Relaxed structures from a DFT study of SiH2(NHtBu)2 adsorbed on fluorinated wurtzite ZnO(10-10), with 11.9 F per nm²

They can include metastable forms and reference structures, such as a clean host or a free molecule. Learned potentials proposed many of the starting structures, and made any amorphous part.

A slab (C8F48H22N2O72SiZn96), relaxed in r2SCAN+rVV10 with the first 108 atoms held:
249
Lattice="13.9097 0 0 -5.8234 14.46 0 0 0 37" pbc="T T F"
F 13.657 0.016 5
F 5.731 2.426 5
F 11.716 4.836 5
F 3.79 7.246 5
F 9.775 9.656 5
F 1.849 12.066 5
F 2.727 1.533 5.566
F 8.711 3.943 5.566
F 0.785 6.353 5.566
F 6.77 8.763 5.566
F -1.156 11.173 5.566
F 4.829 13.583 5.566
Zn 1.245 0.408 6.164
Zn 7.229 2.818 6.164
Zn -0.696 5.228 6.164
Zn 5.288 7.638 6.164
Zn -2.637 10.048 6.164
Zn 3.347 12.458 6.164
Zn 4.421 1.987 6.353
Zn 10.405 4.397 6.353
Zn 2.48 6.807 6.353
Zn 8.464 9.217 6.353
Zn 0.539 11.627 6.353
Zn 6.523 14.037 6.353
O 8.132 1.248 6.753
O 0.207 3.658 6.753
O 6.191 6.068 6.753
O -1.734 8.478 6.753
O 4.25 10.888 6.753
O -3.675 13.298 6.753
F 5.126 0.111 6.923
F 11.11 2.521 6.923
F 3.185 4.931 6.923
F 9.169 7.341 6.923
F 1.244 9.751 6.923
F 7.228 12.161 6.923
Zn 7.046 0.009 7.645
O 13.606 0.582 7.563
Zn -0.88 2.418 7.645
O 5.681 2.992 7.563
Zn 5.105 4.829 7.645
O 11.665 5.402 7.563
Zn -2.821 7.239 7.645
O 3.74 7.812 7.563
Zn 3.163 9.649 7.645
O 9.724 10.222 7.563
Zn -4.762 12.059 7.645
O 1.798 12.632 7.563
Zn 9.713 1.339 7.679
Zn 1.788 3.749 7.679
Zn 7.772 6.159 7.679
Zn -0.153 8.569 7.679
Zn 5.831 10.979 7.679
Zn -2.094 13.389 7.679
F 2.922 2.118 7.988
F 8.906 4.528 7.988
F 0.981 6.938 7.988
F 6.965 9.348 7.988
F -0.961 11.758 7.988
F 5.024 14.168 7.988
Zn 13.888 0.024 9.412
Zn 5.962 2.434 9.412
Zn 11.947 4.844 9.412
Zn 4.021 7.254 9.412
Zn 10.005 9.664 9.412
Zn 2.08 12.074 9.412
O 6.696 0.603 9.505
O 12.681 3.013 9.505
O 4.755 5.423 9.505
O 10.739 7.833 9.505
O 2.814 10.243 9.505
O 8.798 12.653 9.505
O 9.691 1.833 9.573
O 1.766 4.242 9.573
O 7.75 6.652 9.573
O -0.175 9.062 9.573
O 5.809 11.473 9.573
O -2.116 13.883 9.573
Zn 3 1.22 9.766
Zn 8.985 3.63 9.766
Zn 1.059 6.04 9.766
Zn 7.043 8.45 9.766
Zn -0.882 10.86 9.766
Zn 5.102 13.27 9.766
Zn 8.406 0.615 10.447
Zn 11.454 1.827 10.44
Zn 0.481 3.025 10.447
Zn 3.529 4.237 10.44
Zn 6.465 5.435 10.447
Zn 9.513 6.647 10.44
Zn -1.46 7.845 10.447
Zn 1.588 9.057 10.44
Zn 4.524 10.255 10.447
Zn 7.572 11.467 10.44
Zn -3.401 12.665 10.447
Zn -0.353 13.877 10.44
O 12.227 0.025 10.519
O 1.209 1.193 10.48
O 4.302 2.435 10.519
O 7.193 3.603 10.48
O 10.286 4.845 10.519
O -0.732 6.013 10.48
O 2.361 7.255 10.519
O 5.252 8.423 10.48
O 8.345 9.665 10.519
O -2.673 10.833 10.48
O 0.42 12.075 10.519
O 3.311 13.243 10.48
O 5.266 0.025 12.303
O 8.162 1.187 12.341
O 11.274 2.422 12.309
Zn 7.411 3.015 12.349
O 3.341 4.827 12.321
Zn -0.511 5.406 12.341
O 6.218 5.994 12.347
O 9.325 7.229 12.312
Zn 5.468 7.821 12.346
O -1.706 8.406 12.338
O 1.4 9.656 12.307
Zn -2.45 10.235 12.345
O 4.273 10.814 12.341
O 7.369 12.052 12.307
Zn 3.52 12.638 12.342
O -3.657 13.235 12.342
Zn 1.43 0.613 12.354
Zn 4.511 1.841 12.385
O 0.245 3.583 12.353
Zn 10.535 4.241 12.374
Zn 2.592 6.643 12.374
Zn 8.569 9.041 12.37
Zn 0.639 11.466 12.378
Zn 6.622 13.866 12.367
Zn 9.964 1.198 13.028
Zn 8.015 6.016 13.05
Zn 0.096 8.434 13.032
Zn -1.859 13.269 13.049
Zn 2.032 3.635 13.102
Zn 6.067 10.835 13.054
O 2.727 1.821 13.237
O 8.744 4.219 13.196
O 0.792 6.628 13.191
O 6.783 9.034 13.209
O -1.154 11.462 13.206
O 4.833 13.851 13.201
O 13.647 0.593 13.319
O 5.735 3.013 13.332
O 3.795 7.822 13.336
O 9.778 10.22 13.322
O 1.839 12.664 13.322
Zn 6.919 0.03 13.412
Zn 12.92 2.422 13.436
O -2.17 5.405 13.366
Zn 10.986 7.231 13.412
Zn 3.052 9.646 13.43
Zn 9.035 12.041 13.395
Zn 4.989 4.836 13.453
F 9.934 2.075 14.82
F 7.922 6.902 14.837
F -0.022 9.345 14.798
F 5.944 11.708 14.84
F -1.931 14.138 14.836
F 1.946 4.547 14.88
Zn 2.76 1.339 15.144
Zn 8.814 3.721 15.082
Zn 0.821 6.178 15.09
Zn 6.782 8.543 15.101
Zn -1.153 10.988 15.103
Zn 4.836 13.369 15.095
Zn -5.755 14.368 15.134
Zn 6.076 2.411 15.191
Zn -1.786 4.817 15.229
Zn 4.118 7.207 15.204
Zn -3.806 9.65 15.186
Zn 2.181 12.101 15.181
O 6.64 0.565 15.266
O 12.664 2.968 15.3
O 4.752 5.396 15.312
O 10.698 7.813 15.25
O 2.762 10.267 15.258
O 8.724 12.539 15.252
F 2.154 7.488 15.739
F 12.065 0.073 15.86
F 4.16 2.525 15.851
F 10.179 4.92 15.892
F 8.185 9.689 15.908
F 0.258 12.138 15.89
O 7.253 3.606 16.025
O 5.201 8.497 16.032
O 1.199 1.059 16.067
O -0.724 6.109 16.099
O -2.712 10.889 16.066
O 3.285 13.321 16.074
Zn 9.451 6.797 16.449
Zn 1.461 9.291 16.43
Zn 11.366 1.935 16.461
Zn 7.477 11.568 16.478
Zn -0.446 14.019 16.468
Zn 3.482 4.421 16.614
Zn 6.35 5.173 16.61
Zn -1.666 7.696 16.621
Zn 4.296 10.056 16.632
Zn 8.184 0.425 16.656
Zn 0.28 2.613 16.673
Zn -3.627 12.461 16.652
F -0.24 8.883 17.227
F 9.659 1.551 17.258
F 1.851 3.539 17.258
F 7.784 6.323 17.27
F 5.787 11.147 17.281
F -2.13 13.555 17.267
H 2.798 5.873 17.485
F 12.689 2.234 17.838
F 5.02 4.517 17.837
F 10.75 7.286 17.805
F 2.775 9.691 17.817
F 8.794 12.031 17.822
F 0.873 14.445 17.823
H 0.331 5.973 18.009
H 5.622 7.579 18.547
H -1.822 5.475 18.743
N 0.778 6.088 18.911
Si 2.464 5.963 19.016
H 5.1 9.175 19.118
H -1.224 7.878 19.421
H 2.799 8.21 19.394
C 5.471 8.196 19.436
H -0.975 4.118 19.514
H 3.022 4.742 19.616
C -1.335 5.137 19.662
N 3.188 7.327 19.709
H 6.44 8.349 19.917
C -0.184 6.07 20.035
H 5.266 5.535 20.06
C -0.706 7.485 20.297
H 11.816 5.128 20.448
C 4.477 7.537 20.395
H 0.124 8.156 20.529
C 5.042 6.21 20.888
H 0.866 4.523 21.143
H -1.409 7.492 21.133
H 3.786 9.409 21.247
C 0.504 5.542 21.293
H 5.966 6.394 21.438
H 4.34 5.711 21.56
H 1.347 6.178 21.578
C 4.223 8.466 21.584
H -0.201 5.534 22.125
H 5.156 8.691 22.104
H 3.532 8.001 22.29

A slab (C8F48H22N2O72SiZn96), relaxed in r2SCAN+rVV10 with the first 108 atoms held:
249
Lattice="13.9097 0 0 -5.8234 14.46 0 0 0 37" pbc="T T F"
F 13.657 0.016 5
F 5.731 2.426 5
F 11.716 4.836 5
F 3.79 7.246 5
F 9.775 9.656 5
F 1.849 12.066 5
F 2.727 1.533 5.566
F 8.711 3.943 5.566
F 0.785 6.353 5.566
F 6.77 8.763 5.566
F -1.156 11.173 5.566
F 4.829 13.583 5.566
Zn 1.245 0.408 6.164
Zn 7.229 2.818 6.164
Zn -0.696 5.228 6.164
Zn 5.288 7.638 6.164
Zn -2.637 10.048 6.164
Zn 3.347 12.458 6.164
Zn 4.421 1.987 6.353
Zn 10.405 4.397 6.353
Zn 2.48 6.807 6.353
Zn 8.464 9.217 6.353
Zn 0.539 11.627 6.353
Zn 6.523 14.037 6.353
O 8.132 1.248 6.753
O 0.207 3.658 6.753
O 6.191 6.068 6.753
O -1.734 8.478 6.753
O 4.25 10.888 6.753
O -3.675 13.298 6.753
F 5.126 0.111 6.923
F 11.11 2.521 6.923
F 3.185 4.931 6.923
F 9.169 7.341 6.923
F 1.244 9.751 6.923
F 7.228 12.161 6.923
Zn 7.046 0.009 7.645
O 13.606 0.582 7.563
Zn -0.88 2.418 7.645
O 5.681 2.992 7.563
Zn 5.105 4.829 7.645
O 11.665 5.402 7.563
Zn -2.821 7.239 7.645
O 3.74 7.812 7.563
Zn 3.163 9.649 7.645
O 9.724 10.222 7.563
Zn -4.762 12.059 7.645
O 1.798 12.632 7.563
Zn 9.713 1.339 7.679
Zn 1.788 3.749 7.679
Zn 7.772 6.159 7.679
Zn -0.153 8.569 7.679
Zn 5.831 10.979 7.679
Zn -2.094 13.389 7.679
F 2.922 2.118 7.988
F 8.906 4.528 7.988
F 0.981 6.938 7.988
F 6.965 9.348 7.988
F -0.961 11.758 7.988
F 5.024 14.168 7.988
Zn 13.888 0.024 9.412
Zn 5.962 2.434 9.412
Zn 11.947 4.844 9.412
Zn 4.021 7.254 9.412
Zn 10.005 9.664 9.412
Zn 2.08 12.074 9.412
O 6.696 0.603 9.505
O 12.681 3.013 9.505
O 4.755 5.423 9.505
O 10.739 7.833 9.505
O 2.814 10.243 9.505
O 8.798 12.653 9.505
O 9.691 1.833 9.573
O 1.766 4.242 9.573
O 7.75 6.652 9.573
O -0.175 9.062 9.573
O 5.809 11.473 9.573
O -2.116 13.883 9.573
Zn 3 1.22 9.766
Zn 8.985 3.63 9.766
Zn 1.059 6.04 9.766
Zn 7.043 8.45 9.766
Zn -0.882 10.86 9.766
Zn 5.102 13.27 9.766
Zn 8.406 0.615 10.447
Zn 11.454 1.827 10.44
Zn 0.481 3.025 10.447
Zn 3.529 4.237 10.44
Zn 6.465 5.435 10.447
Zn 9.513 6.647 10.44
Zn -1.46 7.845 10.447
Zn 1.588 9.057 10.44
Zn 4.524 10.255 10.447
Zn 7.572 11.467 10.44
Zn -3.401 12.665 10.447
Zn -0.353 13.877 10.44
O 12.227 0.025 10.519
O 1.209 1.193 10.48
O 4.302 2.435 10.519
O 7.193 3.603 10.48
O 10.286 4.845 10.519
O -0.732 6.013 10.48
O 2.361 7.255 10.519
O 5.252 8.423 10.48
O 8.345 9.665 10.519
O -2.673 10.833 10.48
O 0.42 12.075 10.519
O 3.311 13.243 10.48
O 5.261 0.024 12.307
Zn 1.411 0.614 12.342
O 8.159 1.162 12.311
O 11.212 2.418 12.288
Zn 7.468 3.002 12.329
O 3.313 4.801 12.34
Zn -0.5 5.421 12.35
O 6.229 6.014 12.337
O 9.33 7.243 12.313
O -1.687 8.4 12.342
O 1.383 9.615 12.321
Zn -2.442 10.214 12.342
O 4.248 10.816 12.33
O 7.307 12.08 12.274
Zn 4.552 1.856 12.372
O 0.242 3.575 12.384
Zn 10.543 4.263 12.381
Zn 2.586 6.637 12.375
Zn 5.476 7.839 12.351
Zn 8.57 9.046 12.379
Zn 0.663 11.438 12.367
Zn 3.543 12.662 12.357
O -3.662 13.243 12.352
Zn 6.628 13.916 12.385
Zn -1.842 13.224 12.994
Zn 9.938 1.222 13.1
Zn 8.026 6.02 13.052
Zn 0.085 8.425 13.118
Zn 6.04 10.857 13.06
O 2.744 1.793 13.231
Zn 2.019 3.62 13.166
O 8.749 4.228 13.195
O 6.781 9.062 13.212
O -1.134 11.436 13.182
O 4.856 13.875 13.237
O 5.783 3.024 13.294
O -2.167 5.451 13.336
O 0.814 6.61 13.258
O 3.798 7.807 13.338
O 9.781 10.246 13.314
Zn 8.979 12.034 13.327
O 1.85 12.631 13.331
Zn 6.945 0.001 13.384
O -0.243 0.647 13.372
Zn 12.841 2.446 13.439
Zn 5.015 4.831 13.399
Zn 10.98 7.262 13.439
Zn 3.051 9.634 13.413
F 7.932 6.949 14.818
F 9.409 1.884 14.865
F -0.126 9.383 14.868
F 5.721 11.56 14.881
F -1.708 13.87 14.9
Zn 2.959 1.083 14.989
F 1.978 4.418 15.048
Zn 6.278 2.446 15.124
Zn 8.836 3.771 15.101
Zn 0.828 6.084 15.142
Zn 6.785 8.582 15.106
Zn -1.148 11.132 15.113
O 8.395 12.519 15.095
Zn 4.911 13.411 15.132
Zn 0.008 0.002 15.19
O 6.774 0.599 15.221
O 12.162 2.901 15.162
Zn -1.831 4.77 15.207
Zn 4.121 7.193 15.199
Zn -3.77 9.79 15.214
Zn 2.205 12.032 15.184
O 4.743 5.367 15.255
O -3.187 7.955 15.255
O 2.718 10.174 15.254
F 4.313 2.358 15.639
F 10.096 5.134 15.736
F 2.194 7.307 15.893
F 8.213 9.694 15.944
F 12.109 0.112 15.993
O 7.245 3.746 16.048
O -2.787 11.212 15.986
F 0.288 12.187 15.968
O 1.702 0.25 16.101
O -0.766 6.043 16.07
O 5.216 8.454 16.052
O 3.351 13.2 16.073
Zn -3.841 12.74 16.297
Zn 3.669 4.166 16.428
Zn 9.422 6.942 16.431
Zn 8.361 0.401 16.532
Zn 1.488 9.193 16.465
Zn 7.383 11.56 16.456
Zn -0.231 14.154 16.506
Zn 6.334 5.304 16.631
Zn -1.652 7.649 16.584
Zn 4.299 10.034 16.62
Zn 11.495 2.085 16.756
F 9.788 1.394 17.328
F 7.75 6.482 17.273
F -0.172 8.711 17.289
F 2.554 2.958 17.436
F 5.796 11.061 17.358
F 4.022 0.113 17.515
H 0.113 1.855 17.523
F 8.723 12.277 17.707
F 6.955 0.001 17.829
Zn 2.3 1.071 17.838
F 4.876 4.805 17.815
F 10.764 7.321 17.796
F 2.818 9.614 17.812
H 9.486 3.504 18.135
H -1.203 3.716 18.077
H 10.471 4.998 18.1
N 12.173 2.921 18.438
C 10.071 4.206 18.733
H -5.08 14.005 18.815
Si -0.38 1.669 18.943
F 12.445 0.478 19.096
N 1.078 0.435 19.201
C 11.216 3.502 19.456
H 9.398 4.676 19.453
H -1.555 5.343 19.655
H -2.51 13.463 19.687
H 10.176 1.621 19.758
H 0.066 2.482 20.097
H -3.932 12.468 20.054
H 3.366 1.42 20.301
C 10.664 2.396 20.348
C 11.963 4.544 20.293
C -3.322 13.305 20.402
C 1.655 0.109 20.549
H -1.12 4.103 20.848
H 11.449 1.931 20.948
C 2.538 1.266 21.003
H 9.932 2.826 21.033
H 11.278 5.002 21.007
H 1.977 2.197 21.083
H 7.951 13.523 21.19
H -2.878 13.031 21.36
C -5.299 14.316 21.547
H -0.075 0.754 21.706
H 2.975 1.045 21.977
H -4.888 14.013 22.511

The free adsorbate (C8H22N2Si), relaxed in r2SCAN+rVV10:
33
C8H22N2Si
Si -0.138 0.722 -1.303
H -0.629 0.867 -2.704
H -0.074 2.076 -0.695
C -1.77 1.13 1.718
C -2.292 0.293 0.548
C -3.249 1.135 -0.305
C -3.033 -0.924 1.092
N -1.151 -0.192 -0.254
H -2.598 1.503 2.325
H -1.118 0.526 2.351
H -1.2 1.989 1.36
H -3.621 0.551 -1.148
H -4.103 1.478 0.284
H -2.739 2.017 -0.7
H -3.871 -0.617 1.72
H -2.363 -1.543 1.693
H -3.43 -1.532 0.275
H -1.248 -1.169 -0.496
C 3.755 -0.403 -1.146
C 2.365 -0.453 -0.514
C 2.309 0.499 0.678
C 2.062 -1.881 -0.044
N 1.385 -0.021 -1.519
H 3.807 -1.069 -2.013
H 3.988 0.61 -1.477
H 4.518 -0.724 -0.434
H 2.536 1.52 0.367
H 1.319 0.488 1.139
H 3.035 0.197 1.435
H 2.07 -2.571 -0.891
H 1.077 -1.919 0.422
H 2.803 -2.224 0.682
H 1.594 -0.36 -2.446
